Relaxed structures from a DFT study of these cases:
- P in place of one Rh atom in the top plane of the Rh(111) surface
- P in place of one Rh atom 2.2 Å below the Rh(111) surface
- P in place of one Rh atom 4.3 Å below the Rh(111) surface

They can include metastable forms, forms that only their symmetry keeps from distorting, and reference structures, such as a clean host or a free molecule. Many lattices were held, and may come from another functional. Learned potentials proposed many of the starting structures, and made any amorphous part.

A slab (1 P and 53 Rh atoms), relaxed in rev-vdW-DF2 with the first 18 atoms held:
54
Lattice="8.0755 0 0 -4.0377 6.9936 0 0 0 24.5" pbc="T T F"
Rh 1.346 0.777 5.5
Rh 4.038 0.777 5.5
Rh 6.73 0.777 5.5
Rh 0 3.108 5.5
Rh 2.692 3.108 5.5
Rh 5.384 3.108 5.5
Rh -1.346 5.439 5.5
Rh 1.346 5.439 5.5
Rh 4.038 5.439 5.5
Rh 0 0 7.698
Rh 2.692 0 7.698
Rh 5.384 0 7.698
Rh -1.346 2.331 7.698
Rh 1.346 2.331 7.698
Rh 4.038 2.331 7.698
Rh -2.692 4.662 7.698
Rh 0 4.662 7.698
Rh 2.692 4.662 7.698
Rh 0.001 1.554 9.875
Rh 2.685 1.556 9.873
Rh 5.383 1.554 9.872
Rh -1.341 3.89 9.873
Rh 1.346 3.885 9.872
Rh 4.037 3.886 9.875
Rh -2.692 6.217 9.882
Rh -0.001 6.216 9.875
Rh 2.693 6.21 9.873
Rh 1.344 0.78 12.088
Rh 4.042 0.786 12.068
Rh 6.719 0.777 12.067
Rh -0.005 3.105 12.087
Rh 2.697 3.105 12.087
Rh 5.389 3.099 12.067
Rh -1.344 5.439 12.088
Rh 1.345 5.446 12.087
Rh 4.036 5.437 12.088
Rh 2.681 0.008 14.276
Rh 5.36 0.006 14.269
Rh 1.343 2.341 14.273
Rh 4.053 2.349 14.27
Rh 6.736 2.308 14.269
Rh -2.679 4.667 14.272
Rh 0.01 4.66 14.273
Rh 2.684 4.655 14.273
Rh 4.036 6.98 14.275
P -2.698 6.21 16.214
Rh 0.06 1.473 16.449
Rh 2.728 1.625 16.426
Rh 5.384 1.555 16.418
Rh -1.301 3.819 16.425
Rh 1.347 3.885 16.446
Rh 4.08 3.98 16.449
Rh -0.099 6.207 16.449
Rh 2.609 6.214 16.425

A slab (1 P and 53 Rh atoms), relaxed in rev-vdW-DF2 with the first 18 atoms held:
54
Lattice="8.0755 0 0 -4.0377 6.9936 0 0 0 24.5" pbc="T T F"
Rh 1.346 0.777 5.5
Rh 4.038 0.777 5.5
Rh 6.73 0.777 5.5
Rh 0 3.108 5.5
Rh 2.692 3.108 5.5
Rh 5.384 3.108 5.5
Rh -1.346 5.439 5.5
Rh 1.346 5.439 5.5
Rh 4.038 5.439 5.5
Rh 0 0 7.698
Rh 2.692 0 7.698
Rh 5.384 0 7.698
Rh -1.346 2.331 7.698
Rh 1.346 2.331 7.698
Rh 4.038 2.331 7.698
Rh -2.692 4.662 7.698
Rh 0 4.662 7.698
Rh 2.692 4.662 7.698
Rh 0 1.555 9.875
Rh 2.693 1.554 9.871
Rh 5.383 1.554 9.871
Rh -1.348 3.884 9.878
Rh 1.348 3.885 9.878
Rh 4.038 3.884 9.869
Rh -2.689 6.216 9.874
Rh 0 6.222 9.876
Rh 2.69 6.216 9.874
Rh 1.351 0.782 12.08
Rh 4.038 0.801 12.085
Rh 6.725 0.782 12.08
Rh 0 3.109 12.094
Rh 2.701 3.109 12.078
Rh 5.372 3.109 12.079
Rh -1.34 5.44 12.088
Rh 1.34 5.44 12.089
Rh 4.038 5.436 12.079
Rh 2.708 4.63 14.242
Rh 5.369 4.632 14.243
Rh 2.703 0.014 14.259
Rh 5.373 0.013 14.26
Rh 1.389 2.333 14.253
Rh 6.687 2.333 14.254
Rh 0.001 4.651 14.265
Rh 4.038 6.99 14.26
P 4.051 2.129 14.559
Rh 0.002 1.527 16.392
Rh 2.693 1.542 16.443
Rh 4.039 3.824 16.36
Rh -1.343 3.882 16.405
Rh 1.345 3.881 16.404
Rh -2.707 6.197 16.398
Rh 0.001 6.184 16.421
Rh 2.712 6.196 16.398
Rh 5.389 1.54 16.451

A slab (1 P and 53 Rh atoms), relaxed in rev-vdW-DF2 with the first 18 atoms held:
54
Lattice="8.0755 0 0 -4.0377 6.9936 0 0 0 24.5" pbc="T T F"
Rh 1.346 0.777 5.5
Rh 4.038 0.777 5.5
Rh 6.73 0.777 5.5
Rh 0 3.108 5.5
Rh 2.692 3.108 5.5
Rh 5.384 3.108 5.5
Rh -1.346 5.439 5.5
Rh 1.346 5.439 5.5
Rh 4.038 5.439 5.5
Rh 0 0 7.698
Rh 2.692 0 7.698
Rh 5.384 0 7.698
Rh -1.346 2.331 7.698
Rh 1.346 2.331 7.698
Rh 4.038 2.331 7.698
Rh -2.692 4.662 7.698
Rh 0 4.662 7.698
Rh 2.692 4.662 7.698
Rh -0.006 1.55 9.879
Rh 2.691 1.558 9.873
Rh 5.388 1.55 9.879
Rh -1.347 3.888 9.879
Rh 1.348 3.882 9.874
Rh 4.035 3.882 9.876
Rh -2.686 6.21 9.881
Rh -0.009 6.209 9.882
Rh 2.691 6.222 9.879
Rh 1.355 0.757 12.08
Rh 4.029 0.763 12.081
Rh 6.73 0.778 12.08
Rh -0.016 3.13 12.08
Rh 2.692 3.11 12.079
Rh 5.399 3.136 12.081
Rh 1.322 5.437 12.082
Rh 4.064 5.436 12.082
P -1.313 5.513 12.06
Rh 2.69 4.658 14.25
Rh 5.384 -0.001 14.262
Rh 1.349 2.333 14.25
Rh 4.033 2.333 14.25
Rh 6.728 2.331 14.258
Rh -2.677 4.67 14.263
Rh -0.02 4.67 14.261
Rh -1.348 6.971 14.261
Rh 4.036 6.992 14.26
Rh 0.006 1.558 16.407
Rh 2.691 1.566 16.419
Rh 5.376 1.558 16.407
Rh -1.346 3.885 16.428
Rh 1.353 3.88 16.417
Rh 4.028 3.88 16.416
Rh -2.692 6.218 16.427
Rh -0.001 6.218 16.427
Rh 2.691 6.209 16.408
